Relaxed surfaces of ZnHf3Zr4Sc8N16 (R-3m)

Miller indices refer to the conventional cell with roughly a = 6.4 Å, c = 31.3 Å. A slab's termination, or an adsorbate's site, needn't be the most stable one. Unless it was free, the lattice is the bulk crystal's, which may come from another functional.

A (10-14) slab (9 Hf, 48 N, 24 Sc, 3 Zn and 12 Zr atoms), relaxed in r2SCAN with the first 32 atoms held:
96
Lattice="6.3893 0 0 0 12.7797 0 0 0 26.3574" pbc="T T F"
N 1.594 1.614 12.038
N 4.795 1.614 12.038
N 1.637 4.801 12.018
N 4.752 4.801 12.018
Sc 3.195 9.602 12.04
Zr 0 0.001 12.051
Zr 3.195 0.001 12.051
Sc 0 3.224 12.051
Sc 3.195 3.18 12.063
Zn 0 6.391 12.051
Hf 3.195 6.391 12.051
N 1.637 7.981 12.085
N 4.752 7.981 12.085
Sc 0 9.558 12.052
N 1.594 11.168 12.065
N 4.795 11.168 12.065
Zr 1.597 1.598 14.31
Zr 4.792 1.598 14.31
N 0 3.22 14.294
N 3.195 3.215 14.302
Sc 1.584 4.808 14.291
Sc 4.806 4.808 14.291
N 0 6.438 14.333
N 3.195 6.431 14.282
Hf 1.597 7.988 14.31
Hf 4.792 7.988 14.31
N 0 9.545 14.339
N 3.195 9.538 14.288
Sc 1.611 11.169 14.33
Sc 4.778 11.169 14.33
N 0 12.761 14.319
N 3.195 12.757 14.327
N 1.542 1.626 7.547
N 4.847 1.626 7.547
N 1.602 7.998 7.535
N 4.787 7.998 7.535
N 1.598 11.173 7.513
N 4.792 11.173 7.513
Sc 0 0.022 7.594
Sc 3.195 0.069 7.575
Hf 0 3.18 7.607
N 1.539 4.815 7.609
N 4.851 4.815 7.609
Sc 3.195 6.347 7.594
Sc 0 6.399 7.587
Zr 0 9.578 7.63
Zr 3.195 9.571 7.622
Zn 3.195 3.1 7.679
N 3.195 0.04 9.734
N 0 3.234 9.711
N 0 6.358 9.746
N 3.195 9.553 9.748
N 0 0.031 9.76
Sc 1.615 1.602 9.791
Sc 4.774 1.602 9.791
N 3.195 3.246 9.849
Hf 1.609 4.795 9.798
Hf 4.78 4.795 9.798
N 3.195 6.352 9.781
Sc 1.584 7.966 9.84
Sc 4.805 7.966 9.84
N 0 9.56 9.758
Zr 1.604 11.207 9.807
Zr 4.785 11.207 9.807
Sc 0 0.041 16.541
Sc 3.195 0.014 16.539
Zr 0 3.179 16.548
Sc 3.195 6.419 16.536
Hf 0 9.549 16.54
N 1.599 1.57 16.614
N 4.79 1.57 16.614
Zr 3.195 3.173 16.555
N 1.597 4.817 16.611
N 4.792 4.817 16.611
Sc 0 6.368 16.559
N 1.562 7.994 16.568
N 4.827 7.994 16.568
Zn 3.195 9.555 16.568
N 1.565 11.17 16.628
N 4.825 11.17 16.628
Zr 1.6 4.801 18.744
Zr 4.789 4.801 18.744
Sc 1.615 7.985 18.731
Sc 4.774 7.985 18.731
Hf 1.611 11.17 18.693
Hf 4.778 11.17 18.693
Sc 1.599 1.586 18.769
Sc 4.79 1.586 18.769
N 0 6.394 18.83
N 3.195 6.397 18.82
N 0 9.623 18.765
N 0 12.699 18.837
N 3.195 12.703 18.817
N 0 3.196 18.856
N 3.195 3.194 18.867
N 3.195 9.627 18.883
